Relaxed structures from a DFT study of Ba in place of Pb at the 180° domain wall on (100) in tetragonal PbTiO3

They can include metastable forms and reference structures, such as a clean host or a free molecule. Learned potentials proposed many of the starting structures, and made any amorphous part.

The defect with the wall at one place (BaO108Pb35Ti36), relaxed in r2SCAN+rVV10:
180
Lattice="8.2658 0 0 0 7.8106 0 0.0004 0.0001 35.1343" pbc="T T T"
Pb 4.102 0.195 0.003
Pb 8.233 0.195 0.003
O 2.042 1.867 0
O 6.175 1.866 0
Pb 4.101 4.101 0.002
Pb 8.234 4.1 0.002
O 2.042 5.772 0
O 6.175 5.772 0
O 0.079 1.922 1.919
O 4.211 1.92 1.919
Ti 1.89 2.007 1.942
Ti 6.023 2.007 1.943
O 0.079 5.826 1.919
O 4.212 5.827 1.919
Ti 1.89 5.912 1.942
Ti 6.023 5.912 1.943
O 2.152 3.88 1.963
O 6.283 3.88 1.962
O 2.15 7.785 1.962
O 6.284 7.785 1.962
Pb 3.773 0.029 3.902
Pb 7.904 0.029 3.902
O 2.191 1.926 3.902
O 6.323 1.927 3.901
Pb 3.772 3.934 3.902
Pb 7.904 3.934 3.902
O 2.191 5.832 3.902
O 6.323 5.831 3.901
O 0.098 1.937 5.845
Ti 1.868 1.95 5.848
O 4.23 1.937 5.847
O 0.098 5.842 5.845
O 4.23 5.842 5.847
Ti 1.868 5.856 5.848
O 6.324 7.797 5.85
Ti 6.001 1.95 5.851
O 2.192 3.892 5.852
O 6.325 3.891 5.853
Ti 6.001 5.856 5.851
O 2.192 7.797 5.853
O 2.191 1.938 7.802
O 6.325 1.935 7.801
Pb 3.773 3.9 7.801
Pb 7.902 3.9 7.805
O 2.192 5.843 7.802
O 6.325 5.845 7.801
Pb 3.773 7.805 7.804
Pb 7.903 7.804 7.804
Ti 1.866 1.943 9.75
O 6.319 3.892 9.746
O 0.097 1.936 9.752
O 4.231 1.94 9.755
Ti 6.003 1.945 9.758
O 2.195 3.893 9.753
O 0.097 5.847 9.752
Ti 1.866 5.848 9.75
O 4.231 5.844 9.755
Ti 6.003 5.847 9.759
O 2.192 7.798 9.753
O 6.322 7.797 9.756
O 2.199 1.939 11.704
O 6.318 1.945 11.704
Pb 3.795 3.897 11.685
Pb 7.89 3.898 11.728
O 2.198 5.844 11.704
O 6.317 5.835 11.705
Pb 3.779 7.804 11.702
Pb 7.889 7.805 11.702
Ti 1.889 1.962 13.642
O 6.318 3.891 13.645
Ti 1.889 5.831 13.641
O 6.287 7.797 13.627
O 0.111 1.946 13.656
O 4.214 1.936 13.664
Ti 5.988 1.932 13.677
O 2.204 3.893 13.661
O 0.111 5.837 13.659
O 4.214 5.846 13.665
Ti 5.988 5.861 13.677
O 2.165 7.797 13.68
O 2.166 1.918 15.619
O 6.279 1.975 15.62
Pb 3.781 3.904 15.62
Pb 7.874 3.901 15.619
O 6.281 5.803 15.619
O 2.167 5.862 15.619
Pb 3.79 7.807 15.62
Ba 8.172 7.802 15.621
O 0.11 1.944 17.588
O 4.213 1.935 17.578
Ti 5.988 1.939 17.563
Ti 1.889 1.967 17.601
O 2.203 3.892 17.575
O 6.319 3.889 17.592
O 0.11 5.835 17.584
Ti 1.889 5.837 17.602
O 4.214 5.843 17.577
Ti 5.988 5.869 17.566
O 2.166 7.796 17.556
O 6.286 7.795 17.61
Pb 3.778 0.03 19.539
Pb 7.888 0.029 19.541
O 2.196 1.926 19.532
O 6.315 1.933 19.533
Pb 7.888 3.928 19.509
O 2.197 5.831 19.532
O 6.313 5.823 19.532
Pb 3.794 3.936 19.555
O 0.076 1.918 21.515
O 4.209 1.918 21.512
Ti 1.888 2.008 21.497
Ti 6.022 2.007 21.486
O 2.152 3.879 21.469
O 6.274 3.88 21.48
O 0.075 5.829 21.517
O 4.21 5.825 21.511
Ti 1.887 5.913 21.497
Ti 6.023 5.908 21.485
O 2.148 7.784 21.469
O 6.279 7.784 21.467
Pb 4.113 0.195 23.438
Pb 8.236 0.194 23.433
O 2.036 1.867 23.433
O 6.17 1.862 23.435
Pb 4.114 4.101 23.442
Pb 8.235 4.1 23.43
O 2.037 5.772 23.433
O 6.169 5.776 23.435
O 3.999 1.921 25.352
O 8.133 1.92 25.353
Ti 2.187 2.008 25.377
Ti 6.322 2.007 25.376
O 1.927 3.879 25.396
O 6.061 3.88 25.392
O 3.999 5.824 25.352
O 8.133 5.826 25.353
Ti 2.186 5.914 25.377
Ti 6.322 5.913 25.376
O 1.929 7.785 25.396
O 6.059 7.785 25.398
Pb 0.307 0.035 27.335
Pb 4.441 0.035 27.335
O 1.888 1.924 27.335
O 6.021 1.925 27.335
Pb 0.307 3.94 27.335
Pb 4.44 3.941 27.335
O 1.888 5.829 27.335
O 6.021 5.828 27.335
O 3.983 1.932 29.284
O 8.115 1.933 29.284
Ti 2.211 1.959 29.285
Ti 6.343 1.959 29.284
O 1.888 3.89 29.283
O 6.019 3.89 29.284
O 3.982 5.838 29.284
O 8.116 5.837 29.284
Ti 2.21 5.864 29.285
Ti 6.343 5.864 29.284
O 1.887 7.795 29.284
O 6.021 7.795 29.283
Pb 0.307 0.034 31.236
Pb 4.441 0.034 31.237
O 1.89 1.924 31.232
O 6.023 1.923 31.233
Pb 0.307 3.939 31.236
Pb 4.44 3.939 31.236
O 1.89 5.829 31.233
O 6.022 5.829 31.232
O 4.002 1.92 33.215
O 8.135 1.918 33.215
Ti 2.189 2.008 33.192
Ti 6.323 2.008 33.192
O 1.93 3.879 33.172
O 6.065 3.879 33.172
O 4.002 5.824 33.215
O 8.135 5.825 33.215
Ti 2.189 5.913 33.192
Ti 6.323 5.913 33.192
O 1.932 7.784 33.171
O 6.063 7.784 33.171
